Relaxed crystal structures

SrCr2O7 (P42/nmc), relaxed in r2SCAN:
{"group": "P4_2/nmc", "origin": 2, "cell": {"a": 11.153, "c": 9.598}, "sites": [["Sr", "8f", 0.0509, 0.9491, 0.25], ["Cr", "8g", 0.25, 0.1115, 0.517], ["Cr", "8g", 0.25, 0.6005, 0.9471], ["O", "4c", 0.75, 0.25, 0.1064], ["O", "4d", 0.25, 0.25, 0.4302], ["O", "8g", 0.25, 0.0059, 0.3988], ["O", "8g", 0.25, 0.5983, 0.1172], ["O", "16h", 0.0356, 0.6319, 0.6101], ["O", "16h", 0.1053, 0.1336, 0.1134]]}
